Relaxed structures from a DFT study of Al on N's site in a stack of amorphous Al2O3 between TiN(001) electrodes with 5.2 more O per nm²

They can include metastable forms and reference structures, such as a clean host or a free molecule. Learned potentials proposed many of the starting structures, and made any amorphous part.

A periodic cell (Al69N64O114Ti65), relaxed in r2SCAN:
312
Lattice="10.79 0 0 0 10.79 0 0.1492 -0.0123 27.499" pbc="T T T"
Ti 8.796 4.199 0.044
N 0.926 0.573 0.147
N 9.269 2.202 0.138
N 6.748 3.85 0.147
N 0.12 4.631 0.102
Ti 2.255 5.059 0.09
N 4.273 5.513 0.057
N 8.447 6.38 0.106
Ti 10.573 6.877 0.085
Ti 8.031 8.5 0.069
N 7.572 10.488 0.148
N 5.109 1.346 0.162
N 2.624 3 0.155
N 1.794 7.191 0.231
N 5.89 7.982 0.191
N 10.073 8.869 0.189
N 3.453 9.633 0.208
N 8.824 4.264 2.144
N 9.655 0.13 2.206
Ti 0.937 0.56 2.238
N 3.023 0.942 2.217
Ti 5.099 1.367 2.231
N 7.171 1.777 2.207
Ti 9.238 2.175 2.208
N 0.537 2.606 2.198
Ti 2.648 3 2.216
N 4.68 3.436 2.237
Ti 6.715 3.822 2.204
Ti 0.14 4.647 2.188
N 2.199 5.087 2.188
Ti 4.273 5.492 2.225
N 6.338 5.929 2.166
Ti 8.409 6.348 2.19
N 10.498 6.762 2.188
N 3.853 7.583 2.241
Ti 5.873 8.014 2.21
N 7.99 8.431 2.19
N 1.366 9.269 2.227
Ti 3.439 9.671 2.228
N 5.508 10.077 2.23
Ti 7.579 10.518 2.229
Ti 1.809 7.199 2.257
Ti 10.083 8.876 2.265
Ti 9.667 0.128 4.335
N 0.935 0.533 4.319
N 5.097 1.362 4.338
N 9.248 2.195 4.305
N 2.599 3.027 4.319
N 6.754 3.861 4.325
Ti 8.829 4.28 4.313
N 0.11 4.69 4.312
Ti 2.177 5.095 4.293
N 4.261 5.52 4.328
Ti 6.342 5.936 4.327
N 8.412 6.351 4.314
Ti 10.478 6.756 4.299
N 5.923 7.999 4.319
Ti 7.992 8.423 4.334
Ti 1.356 9.244 4.341
N 3.426 9.658 4.332
N 7.587 10.494 4.329
Ti 3.011 0.949 4.374
Ti 7.179 1.779 4.369
Ti 0.521 2.616 4.38
Ti 4.682 3.448 4.397
N 1.767 7.173 4.35
Ti 3.849 7.585 4.399
N 10.072 8.839 4.351
Ti 5.504 10.06 4.393
Ti 0.904 0.491 6.396
Ti 5.1 1.369 6.368
Ti 9.262 2.189 6.391
Ti 2.587 3.044 6.435
Ti 0.1 4.739 6.417
Ti 4.224 5.517 6.42
Ti 8.454 6.376 6.417
Ti 1.706 7.174 6.45
Ti 5.94 8.002 6.422
Ti 3.393 9.644 6.432
Ti 7.638 10.49 6.435
N 9.662 0.114 6.471
N 3.002 0.947 6.49
N 7.179 1.779 6.48
N 0.524 2.621 6.474
N 4.67 3.447 6.482
Ti 6.76 3.876 6.457
N 8.834 4.282 6.471
N 2.167 5.107 6.496
N 6.341 5.938 6.484
N 10.472 6.769 6.464
N 3.832 7.59 6.489
N 8 8.425 6.513
Ti 10.074 8.822 6.45
N 1.342 9.24 6.49
N 5.508 10.077 6.508
N 0.948 0.516 8.544
Ti 2.855 0.889 8.485
Ti 7.412 1.743 8.486
N 9.272 2.18 8.513
N 2.606 3.017 8.515
Ti 4.575 3.596 8.478
N 8.401 6.362 8.521
N 1.712 7.156 8.531
N 3.432 9.68 8.526
Ti 5.498 9.929 8.509
O 5.067 1.348 8.596
Ti 0.51 2.619 8.556
N 6.752 3.824 8.556
Ti 8.853 4.322 8.582
N 0.089 4.734 8.597
N 4.245 5.519 8.554
Ti 6.395 6.024 8.609
Ti 3.841 7.595 8.571
N 5.929 8.012 8.572
N 10.051 8.84 8.569
N 7.587 10.509 8.557
Ti 7.972 8.481 8.693
Ti 2.08 5.121 8.752
Ti 1.353 9.201 8.795
Ti 9.735 0.1 8.932
Ti 10.387 6.801 8.988
Al 5.167 1.504 10.384
O 6.955 1.874 10.454
O 6.135 5.593 10.501
O 3.228 1.072 10.614
O 0.541 2.672 10.576
O 4.869 3.275 10.575
O 8.597 4.134 10.56
O 2.554 5.138 10.572
O 3.856 7.419 10.553
O 1.517 9.101 10.557
O 9.832 0.19 10.686
Al 6.752 3.889 10.68
O 10.065 6.912 10.726
Al 4.346 5.726 10.81
O 7.788 8.604 10.833
O 5.367 10.444 10.809
Al 10.021 3.559 11.439
Al 1.916 2.038 11.473
Al 2.465 7.999 11.51
Al 9.136 7.966 11.802
Al 6.703 9.608 11.832
Al 3.852 10.702 11.817
Al 7.524 1.756 12.152
Al 10.421 0.015 12.336
O 2.792 3.252 12.34
Al 2.017 4.935 12.324
O 9.195 2.297 12.418
O 6.483 3.204 12.482
O 0.25 4.516 12.481
O 4.421 5.258 12.533
O 10.362 9.064 12.531
O 3.374 9.205 12.467
O 7.545 0.111 12.576
O 1.271 0.811 12.6
O 1.93 6.736 12.57
Al 4.617 3.415 12.66
O 4.565 1.128 12.919
O 5.948 8.67 13.208
O 8.575 7.762 13.512
Al 4.315 8.661 13.858
O 10.111 0.497 14.099
Al 9.411 2.438 14.185
Al 10.384 8.284 14.157
O 9.028 4.211 14.314
Al 10.848 4.615 14.349
O 1.985 4.899 14.306
Al 1.099 1.208 14.433
Al 4.83 5.597 14.409
O 10.721 6.51 14.44
Al 1.94 6.822 14.439
O 3.807 7.105 14.431
O 1.446 8.606 14.422
O 4.495 3.799 14.477
O 6.565 6.112 14.486
Al 7.084 7.996 14.492
O 0.306 2.779 14.57
Al 4.217 0.936 14.674
O 2.749 1.881 14.738
O 3.848 9.993 14.948
O 8.175 1.601 15.097
Al 2.854 3.576 15.169
Al 7.858 5.128 15.237
O 7.443 9.713 15.288
Al 8.926 10.677 15.375
O 9.9 9.084 15.669
Al 2.249 9.5 15.681
O 1.366 0.193 15.88
O 5.332 1.425 15.922
Al 6.869 2.239 16.008
O 7.01 3.951 16.238
O 1.548 6.802 16.206
O 6.09 7.971 16.15
O 10.763 4.668 16.325
O 8.727 6.296 16.291
Al 10.567 6.406 16.278
O 4.454 5.522 16.445
O 2.409 3.636 16.92
Al 6.939 9.354 16.951
O 8.94 0.079 17.242
Al 5.518 6.673 17.164
O 2.823 8.775 17.206
O 10.846 1.941 17.544
Al 0.669 3.601 17.491
Al 9.829 9.223 17.482
Al 1.357 0.68 17.648
O 3.321 0.863 17.79
Al 5.152 1.395 17.828
O 7.023 1.885 17.76
Al 3.652 4.65 17.806
Al 1.74 7.393 17.82
O 10.536 7.445 17.817
O 8.164 8.48 17.917
Al 8.338 6.71 17.981
O 0.611 9.858 18.008
O 5.69 10.187 17.951
O 4.906 3.325 18.138
Al 6.909 3.842 18.136
O 6.794 5.833 18.092
Al 4.177 9.22 18.207
Al 9.038 1.654 18.274
O 8.764 3.522 18.348
O 2.422 5.85 18.452
O 4.781 7.568 18.493
O 0.424 3.937 19.288
O 1.508 0.703 19.532
O 9.23 6.13 19.452
Al 3.243 1.001 19.599
O 1.454 7.798 19.619
O 5.068 1.245 19.725
Al 9.495 4.373 19.684
O 4.364 5.264 19.795
Al 0.966 9.778 19.783
O 3.764 9.887 19.798
O 6.644 3.786 19.888
Al 10.462 7.403 19.922
O 9.241 1.214 20.033
O 10.014 9.19 20.035
Al 4.875 3.388 20.133
Al 5.302 6.89 20.126
O 3.097 2.759 20.159
Al 2.789 6.256 20.158
Al 5.676 10.298 20.268
O 6.239 8.519 20.39
Al 1.557 3.458 20.614
Al 8.872 10.323 21.022
O 3.773 7.458 21.073
O 7.132 0.154 21.193
O 1.862 5.131 21.173
O 8.933 3.864 21.294
O 6.592 6.197 21.259
O 1.692 9.755 21.412
Al 6.944 4.375 21.523
O 10.635 6.843 21.644
Al 3.407 9.158 21.634
Al 9.676 2.096 21.659
Al 7.029 7.847 21.818
O 0.59 2.677 21.854
O 5.358 3.466 21.915
O 4.903 10.117 21.929
O 8.544 8.7 22.034
O 9.968 0.3 22.234
Al 0.932 5.741 22.516
Al 6.046 0.416 22.691
Al 0.726 10.399 22.779
Al 9.796 7.802 22.912
O 7.301 4.625 23.272
O 4.73 1.392 23.439
O 9.035 2.428 23.391
O 1.674 0.933 23.511
Al 4.519 3.338 23.54
O 2.765 3.591 23.48
O 2.015 6.681 23.518
O 6.419 7.754 23.494
O 0.315 8.824 23.526
O 3.065 9.437 23.482
Al 1.263 2.722 23.636
O 10.911 4.571 23.603
Al 9.012 4.303 23.668
O 8.989 6.473 23.728
O 4.705 5.301 23.796
O 7.333 10.64 23.811
Al 3.326 0.376 24.008
Al 6.304 5.96 23.96
Al 1.98 8.292 24.328
Al 8.509 1.092 24.471
Al 3.201 5.771 24.518
Al 6.933 9.061 24.639
O 0.67 2.877 25.432
O 4.846 3.331 25.405
O 3.564 7.347 25.427
O 9.692 0.265 25.478
O 9.178 4.535 25.517
Al 0.304 4.771 25.51
Al 8.725 6.492 25.519
O 7.414 1.847 25.611
O 6.884 6.039 25.614
O 8.206 8.314 25.62
O 5.631 9.719 25.599
O 3.248 0.784 25.682
O 2.098 5.087 25.701
O 1.552 9.179 25.749
O 10.607 6.572 25.75
Ti 4.847 3.392 27.115
Ti 9.813 0.128 27.239
Ti 3.909 7.561 27.206
Ti 7.287 1.751 27.341
Ti 0.706 2.524 27.273
Ti 5.615 10.017 27.341
Ti 3.205 0.936 27.393
Ti 6.429 5.933 27.476
Ti 1.507 9.292 27.463

A periodic cell (Al68N65O114Ti65), relaxed in r2SCAN:
312
Lattice="10.79 0 0 0 10.79 0 0.1492 -0.0123 27.499" pbc="T T T"
Ti 8.784 4.171 0.009
N 0.928 0.562 0.136
N 5.109 1.335 0.138
N 9.269 2.196 0.126
N 2.626 2.995 0.141
N 6.757 3.841 0.131
N 0.117 4.623 0.102
Ti 2.262 5.051 0.075
N 4.272 5.511 0.053
N 8.447 6.374 0.106
Ti 10.573 6.867 0.082
Ti 8.032 8.506 0.053
N 7.579 10.477 0.136
N 1.797 7.18 0.228
N 5.893 7.971 0.179
N 10.075 8.862 0.184
N 3.452 9.62 0.199
N 8.829 4.255 2.129
N 9.66 0.121 2.199
Ti 0.939 0.547 2.225
N 3.025 0.931 2.199
Ti 5.101 1.349 2.208
N 7.174 1.766 2.184
Ti 9.252 2.168 2.203
N 0.54 2.596 2.181
Ti 2.645 2.989 2.21
N 4.684 3.429 2.215
Ti 6.727 3.808 2.193
Ti 0.134 4.638 2.178
N 2.202 5.08 2.18
Ti 4.282 5.492 2.215
N 6.343 5.92 2.154
Ti 8.41 6.333 2.18
N 10.502 6.755 2.183
N 3.858 7.574 2.242
Ti 5.872 8.007 2.206
N 7.997 8.42 2.181
N 1.368 9.257 2.228
Ti 3.443 9.655 2.218
N 5.512 10.067 2.202
Ti 7.582 10.515 2.224
Ti 1.819 7.192 2.252
Ti 10.089 8.867 2.26
Ti 9.662 0.117 4.328
N 0.941 0.525 4.312
Ti 3.013 0.94 4.341
N 5.103 1.35 4.296
Ti 7.187 1.77 4.322
N 9.247 2.183 4.309
N 2.607 3.014 4.301
N 6.763 3.846 4.298
Ti 8.838 4.265 4.31
N 0.12 4.675 4.307
Ti 2.193 5.077 4.293
N 4.27 5.503 4.316
Ti 6.349 5.92 4.311
N 8.423 6.338 4.304
Ti 10.487 6.749 4.29
N 1.775 7.16 4.345
N 5.93 7.989 4.313
Ti 8.005 8.413 4.329
N 10.077 8.83 4.341
N 3.435 9.647 4.337
N 7.591 10.485 4.324
Ti 0.53 2.595 4.35
Ti 4.692 3.434 4.359
Ti 3.852 7.568 4.399
Ti 1.363 9.246 4.355
Ti 5.513 10.052 4.35
Ti 5.107 1.324 6.342
Ti 0.909 0.501 6.4
Ti 9.252 2.178 6.42
Ti 2.593 3.022 6.394
Ti 6.793 3.84 6.421
Ti 0.113 4.716 6.419
Ti 4.247 5.509 6.415
Ti 8.467 6.351 6.415
Ti 5.96 7.999 6.408
Ti 10.065 8.809 6.436
Ti 3.442 9.649 6.449
Ti 7.607 10.506 6.425
N 9.656 0.108 6.462
N 3.004 0.938 6.455
N 7.176 1.765 6.495
N 0.523 2.609 6.468
N 4.686 3.431 6.456
N 8.849 4.265 6.465
N 2.189 5.087 6.484
N 6.356 5.922 6.471
N 10.484 6.754 6.451
Ti 1.716 7.147 6.451
N 3.846 7.578 6.486
N 8.009 8.416 6.503
N 1.357 9.232 6.503
N 5.521 10.056 6.488
O 5.025 1.339 8.308
N 0.952 0.526 8.48
Ti 2.917 0.991 8.529
N 9.245 2.193 8.497
N 2.621 3.006 8.487
Ti 4.675 3.484 8.479
N 6.796 3.85 8.457
N 4.287 5.473 8.542
N 8.42 6.351 8.518
N 1.725 7.137 8.518
Ti 3.859 7.522 8.541
N 5.947 7.982 8.523
N 10.076 8.828 8.545
Ti 0.528 2.592 8.603
Ti 8.871 4.278 8.597
N 0.118 4.71 8.565
Ti 6.402 5.956 8.589
Ti 1.306 9.216 8.648
N 3.48 9.688 8.572
Ti 5.566 9.944 8.616
N 7.565 10.513 8.567
Ti 7.196 1.74 8.683
Ti 7.992 8.432 8.713
Ti 2.143 5.059 8.751
Ti 9.692 0.134 8.889
Ti 10.432 6.794 8.994
O 5.212 3.005 10.428
O 3.026 0.885 10.503
N 5.998 1.797 10.498
O 0.632 2.631 10.544
O 6.134 5.566 10.539
O 3.796 7.399 10.539
O 1.761 9.17 10.47
O 9.82 0.16 10.6
O 7.396 2.253 10.566
O 8.77 4.284 10.618
O 2.62 5.072 10.567
O 5.314 9.905 10.569
O 10.178 7.017 10.729
Al 3.505 9.979 10.694
O 7.814 8.52 10.767
Al 4.355 5.754 10.878
Al 7.005 4.067 11.013
Al 1.97 1.883 11.515
Al 10.098 3.438 11.478
Al 2.361 7.921 11.55
Al 6.609 9.457 11.728
Al 9.18 8.051 11.799
O 2.878 3.16 12.298
O 3.356 9.207 12.31
O 7.4 0.057 12.387
Al 10.16 0.293 12.362
Al 6.573 1.553 12.369
O 9.404 2.109 12.41
Al 2.079 4.84 12.35
O 0.31 4.438 12.493
O 10.278 9.245 12.54
O 6.491 3.383 12.599
O 4.354 5.213 12.568
O 1.876 6.651 12.566
O 1.121 0.862 12.657
Al 4.614 3.363 12.882
O 4.99 1.506 13.209
O 5.925 8.596 13.175
O 8.563 7.787 13.488
Al 4.257 8.72 13.712
Al 10.361 8.363 14.139
O 10.047 0.513 14.228
Al 9.357 2.405 14.157
O 8.992 4.205 14.264
Al 10.822 4.599 14.344
O 1.966 4.882 14.326
Al 1.049 1.209 14.45
O 10.698 6.535 14.416
Al 1.892 6.823 14.429
O 3.76 7.165 14.391
O 1.426 8.62 14.375
Al 4.775 5.661 14.509
O 6.532 6.123 14.495
Al 7.055 8 14.483
O 4.436 3.881 14.617
Al 4.23 0.963 14.703
O 2.737 1.885 14.705
O 0.255 2.781 14.668
O 3.839 10.019 14.863
O 8.055 1.607 15.053
Al 2.788 3.561 15.219
Al 7.835 5.128 15.218
O 7.398 9.722 15.289
Al 8.865 10.697 15.417
Al 2.263 9.509 15.629
O 9.865 9.079 15.69
O 1.381 0.194 15.892
O 5.281 1.432 16.021
Al 6.816 2.26 16.033
O 1.515 6.836 16.195
O 6.083 7.977 16.181
O 6.991 3.973 16.254
O 10.728 4.704 16.331
O 8.693 6.307 16.28
Al 10.533 6.442 16.252
O 4.416 5.598 16.485
O 2.368 3.641 16.962
Al 6.92 9.363 16.968
Al 5.504 6.711 17.213
O 2.814 8.799 17.181
O 8.89 0.088 17.265
Al 0.61 3.608 17.484
Al 9.807 9.232 17.489
O 10.812 1.939 17.564
Al 1.338 0.681 17.652
O 3.304 0.856 17.822
O 7.014 1.915 17.789
Al 3.623 4.676 17.819
Al 1.722 7.421 17.807
O 10.512 7.453 17.828
Al 5.13 1.419 17.868
O 8.149 8.49 17.934
Al 8.324 6.72 17.976
O 0.584 9.868 18.023
O 5.688 10.191 18.011
Al 6.899 3.869 18.148
O 6.776 5.853 18.123
O 4.88 3.353 18.159
Al 4.144 9.253 18.211
Al 9.006 1.673 18.289
O 8.752 3.546 18.362
O 2.397 5.879 18.453
O 4.745 7.6 18.528
O 0.398 3.953 19.289
O 1.481 0.718 19.549
O 9.204 6.148 19.46
Al 3.217 1.012 19.623
O 1.441 7.824 19.617
Al 9.478 4.398 19.697
O 5.045 1.264 19.75
O 4.34 5.285 19.807
Al 0.947 9.792 19.794
O 3.737 9.899 19.814
O 6.632 3.801 19.9
Al 10.445 7.419 19.903
O 9.227 1.235 20.052
Al 4.856 3.407 20.136
Al 5.278 6.906 20.147
O 9.997 9.204 20.052
O 3.08 2.771 20.176
Al 2.764 6.284 20.155
Al 5.666 10.303 20.253
O 6.224 8.525 20.408
Al 1.536 3.473 20.596
Al 8.862 10.337 21.031
O 3.75 7.469 21.093
O 7.121 0.161 21.188
O 1.844 5.142 21.165
O 8.934 3.891 21.318
O 6.57 6.206 21.283
O 1.679 9.768 21.422
Al 6.925 4.389 21.531
O 10.618 6.858 21.632
Al 3.395 9.172 21.628
Al 9.679 2.107 21.662
Al 7.022 7.856 21.824
O 0.593 2.694 21.859
O 5.345 3.473 21.918
O 4.889 10.134 21.93
O 8.53 8.716 22.052
O 9.961 0.311 22.25
Al 0.903 5.749 22.497
Al 6.039 0.43 22.678
Al 0.722 10.409 22.789
Al 9.792 7.814 22.906
O 7.291 4.626 23.279
O 4.724 1.407 23.439
O 9.032 2.435 23.389
O 1.684 0.955 23.502
Al 4.53 3.345 23.543
O 2.766 3.662 23.528
O 1.994 6.666 23.507
O 6.414 7.761 23.501
O 0.313 8.828 23.53
O 3.059 9.437 23.483
Al 1.269 2.744 23.631
Al 9.008 4.308 23.638
O 10.906 4.573 23.601
O 8.991 6.474 23.721
O 4.713 5.297 23.791
O 7.322 10.65 23.805
Al 3.329 0.374 23.997
Al 6.3 5.97 23.954
Al 1.986 8.273 24.316
Al 8.513 1.09 24.455
Al 3.165 5.69 24.461
Al 6.932 9.07 24.63
O 0.668 2.878 25.427
O 4.849 3.332 25.406
O 3.551 7.306 25.4
O 9.696 0.261 25.466
O 9.171 4.53 25.511
Al 0.292 4.769 25.505
Al 8.724 6.492 25.508
O 7.42 1.839 25.604
O 6.887 6.041 25.61
O 8.207 8.316 25.614
O 5.626 9.711 25.596
O 3.243 0.774 25.672
O 2.08 5.089 25.708
O 10.6 6.568 25.748
O 1.557 9.152 25.746
Ti 4.852 3.385 27.115
Ti 9.818 0.121 27.224
Ti 3.905 7.542 27.16
Ti 7.287 1.735 27.331
Ti 0.711 2.521 27.267
Ti 5.609 10.004 27.338
Ti 3.206 0.93 27.381
Ti 6.435 5.937 27.465
Ti 1.511 9.283 27.453
